Relaxed structures from a DFT study of interstitial Ag at the coherent twin boundary on (111) in Ge (Fd-3m)

They can include metastable forms, forms that only their symmetry keeps from distorting, and reference structures, such as a clean host or a free molecule. Many lattices were held, and may come from another functional. Learned potentials proposed many of the starting structures, and made any amorphous part.

A periodic cell with the fault and a point defect at one site (1 Ag and 240 Ge atoms, charge +1), relaxed in r2SCAN:
241
Lattice="12.0491 -6.9566 0 0 13.9131 0 0 0 32.8123" pbc="T T T"
Ge 12.043 -6.953 2.436
Ge 6.021 -3.477 2.436
Ge 10.036 -3.475 2.435
Ge 4.012 0.003 2.441
Ge 8.03 0.004 2.436
Ge 12.045 0.003 2.43
Ge 2.003 3.482 2.437
Ge 6.022 3.482 2.437
Ge 10.038 3.482 2.435
Ge 4.012 6.958 2.435
Ge 8.029 6.959 2.429
Ge 2.004 10.436 2.437
Ge 10.04 -1.155 3.248
Ge 8.031 2.323 3.25
Ge 12.045 2.319 3.248
Ge 2.002 5.802 3.248
Ge 6.023 5.803 3.248
Ge 10.035 5.801 3.248
Ge 4.013 9.276 3.25
Ge 8.03 9.276 3.248
Ge 12.044 -4.634 3.25
Ge 6.024 -1.157 3.25
Ge 4.013 2.325 3.25
Ge 2.002 12.755 3.25
Ge 12.04 -4.633 5.705
Ge 6.022 -1.158 5.705
Ge 10.045 -1.154 5.702
Ge 4.012 2.324 5.705
Ge 8.033 2.324 5.704
Ge 12.042 2.313 5.702
Ge 1.997 5.806 5.702
Ge 6.026 5.806 5.702
Ge 10.027 5.802 5.702
Ge 4.012 9.272 5.704
Ge 8.03 9.269 5.702
Ge 2.001 12.755 5.705
Ge 10.039 -5.796 6.533
Ge 4.013 -2.318 6.511
Ge 8.039 -2.322 6.505
Ge 12.048 -2.316 6.533
Ge 2.003 1.163 6.512
Ge 6.023 1.164 6.511
Ge 10.036 1.16 6.533
Ge 8.026 4.641 6.532
Ge 12.035 4.635 6.504
Ge 4.012 4.653 6.505
Ge 2.004 8.121 6.533
Ge 6.022 8.121 6.533
Ge 8.123 -2.369 8.977
Ge 1.967 1.185 8.987
Ge 6.058 1.184 8.986
Ge 10.035 1.156 9.011
Ge 0.003 4.642 9.012
Ge 8.023 4.642 9.011
Ge 11.952 4.587 8.976
Ge 4.013 4.751 8.976
Ge 1.999 8.124 9.011
Ge 6.025 8.124 9.012
Ge 10.039 8.112 9.011
Ge 4.014 11.552 8.986
Ge 6.133 -1.223 9.803
Ge 4.012 2.454 9.801
Ge 1.892 12.69 9.803
Ge 12.025 -4.624 9.854
Ge 10.061 -1.15 9.853
Ge 8.048 2.332 9.854
Ge 12.038 2.298 9.854
Ge 1.986 5.817 9.854
Ge 6.038 5.818 9.853
Ge 10.013 5.806 9.853
Ge 4.011 9.255 9.854
Ge 8.035 9.255 9.853
Ag 4.013 0.006 10.682
Ge 8.035 -4.639 12.31
Ge 12.038 -4.631 12.307
Ge 6.061 -1.179 12.341
Ge 10.044 -1.159 12.31
Ge 8.036 2.326 12.307
Ge 12.039 2.318 12.31
Ge 4.012 2.369 12.34
Ge 2.003 5.807 12.31
Ge 6.022 5.808 12.309
Ge 10.03 5.798 12.309
Ge 4.013 9.27 12.308
Ge 1.965 12.733 12.34
Ge 12.023 -6.942 13.138
Ge 10.033 -3.474 13.134
Ge 8.05 0.015 13.138
Ge 12.044 0.003 13.133
Ge 1.982 3.494 13.138
Ge 6.042 3.494 13.138
Ge 10.039 3.483 13.133
Ge 4.012 6.955 13.134
Ge 8.028 6.959 13.133
Ge 2.003 10.412 13.139
Ge 6.02 10.412 13.138
Ge 4.011 0.003 13.276
Ge 10.038 -3.476 15.592
Ge 8.037 0.001 15.596
Ge 12.045 0.003 15.592
Ge 2.001 3.489 15.596
Ge 6.023 3.489 15.596
Ge 10.036 3.481 15.591
Ge 4.012 6.96 15.592
Ge 8.029 6.959 15.591
Ge 12.036 6.958 15.595
Ge 1.999 10.431 15.596
Ge 6.026 10.431 15.596
Ge 4.012 0.003 15.716
Ge 10.032 -5.793 16.414
Ge 8.03 -2.318 16.412
Ge 12.04 -2.314 16.414
Ge 1.978 1.176 16.43
Ge 6.044 1.176 16.431
Ge 10.04 1.164 16.414
Ge 4.011 4.642 16.412
Ge 8.032 4.643 16.414
Ge 12.042 4.639 16.412
Ge 2.003 8.114 16.414
Ge 6.02 8.113 16.414
Ge 4.012 11.568 16.43
Ge 10.035 -5.794 18.871
Ge 8.029 -2.317 18.87
Ge 12.043 -2.315 18.872
Ge 1.997 1.165 18.885
Ge 6.026 1.166 18.885
Ge 10.038 1.163 18.871
Ge 4.012 4.641 18.87
Ge 8.03 4.641 18.871
Ge 12.044 4.639 18.869
Ge 2.004 8.116 18.871
Ge 6.021 8.116 18.871
Ge 4.012 11.589 18.885
Ge 12.037 -4.632 19.693
Ge 6.021 -1.159 19.687
Ge 10.035 -1.156 19.686
Ge 4.011 2.323 19.687
Ge 8.034 2.325 19.693
Ge 12.045 2.321 19.686
Ge 2.002 5.798 19.686
Ge 6.02 5.798 19.686
Ge 10.036 5.8 19.686
Ge 4.011 9.269 19.693
Ge 8.027 9.277 19.686
Ge 2.001 12.754 19.687
Ge 8.028 -4.635 22.14
Ge 12.042 -4.633 22.145
Ge 2.003 -1.157 22.141
Ge 6.021 -1.157 22.141
Ge 10.036 -1.156 22.14
Ge 4.012 2.323 22.141
Ge 8.031 2.323 22.145
Ge 12.046 2.322 22.14
Ge 2.004 5.799 22.14
Ge 6.02 5.8 22.14
Ge 10.037 5.8 22.14
Ge 4.012 9.275 22.145
Ge 12.043 -6.954 22.959
Ge 6.019 -3.476 22.959
Ge 10.033 -3.475 22.961
Ge 4.011 0.003 22.957
Ge 8.028 0.003 22.959
Ge 12.044 0.002 22.958
Ge 2.002 3.481 22.959
Ge 6.02 3.481 22.959
Ge 10.038 3.482 22.961
Ge 4.011 6.956 22.961
Ge 8.028 6.959 22.958
Ge 2.003 10.437 22.959
Ge 12.044 -6.954 25.435
Ge 6.02 -3.476 25.435
Ge 10.035 -3.475 25.437
Ge 4.012 0.003 25.434
Ge 8.028 0.002 25.436
Ge 12.045 0.003 25.435
Ge 2.004 3.481 25.436
Ge 6.02 3.481 25.435
Ge 10.037 3.481 25.437
Ge 4.012 6.958 25.437
Ge 8.028 6.959 25.435
Ge 2.004 10.438 25.436
Ge 8.029 -4.635 26.254
Ge 12.045 -4.635 26.253
Ge 2.005 -1.156 26.253
Ge 6.021 -1.156 26.253
Ge 10.037 -1.156 26.254
Ge 4.013 2.322 26.253
Ge 8.029 2.322 26.253
Ge 12.046 2.322 26.254
Ge 2.004 5.8 26.254
Ge 6.021 5.8 26.254
Ge 10.037 5.8 26.254
Ge 4.013 9.278 26.253
Ge 8.028 -4.635 28.707
Ge 12.045 -4.635 28.707
Ge 2.004 -1.157 28.707
Ge 6.02 -1.157 28.707
Ge 10.036 -1.156 28.707
Ge 4.012 2.321 28.707
Ge 8.028 2.322 28.706
Ge 12.045 2.321 28.707
Ge 2.003 5.8 28.707
Ge 6.02 5.8 28.707
Ge 10.036 5.8 28.707
Ge 4.012 9.279 28.706
Ge 10.037 -5.793 29.52
Ge 4.012 -2.315 29.521
Ge 8.029 -2.316 29.52
Ge 12.045 -2.316 29.52
Ge 2.004 1.162 29.521
Ge 6.02 1.162 29.521
Ge 10.036 1.163 29.52
Ge 4.012 4.641 29.521
Ge 8.029 4.64 29.52
Ge 12.045 4.641 29.52
Ge 2.005 8.119 29.52
Ge 6.02 8.119 29.52
Ge 10.037 -5.794 31.976
Ge 4.012 -2.316 31.978
Ge 8.028 -2.316 31.977
Ge 12.044 -2.317 31.976
Ge 2.004 1.162 31.978
Ge 6.02 1.162 31.978
Ge 10.036 1.163 31.976
Ge 4.012 4.64 31.977
Ge 8.028 4.64 31.976
Ge 12.045 4.641 31.977
Ge 2.004 8.119 31.976
Ge 6.019 8.119 31.976
Ge 12.045 -6.953 32.792
Ge 6.021 -3.475 32.792
Ge 10.037 -3.475 32.791
Ge 4.012 0.003 32.795
Ge 8.029 0.003 32.792
Ge 12.045 0.003 32.787
Ge 2.004 3.482 32.792
Ge 6.021 3.482 32.792
Ge 10.038 3.482 32.791
Ge 4.013 6.959 32.791
Ge 8.029 6.96 32.787
Ge 2.004 10.438 32.792
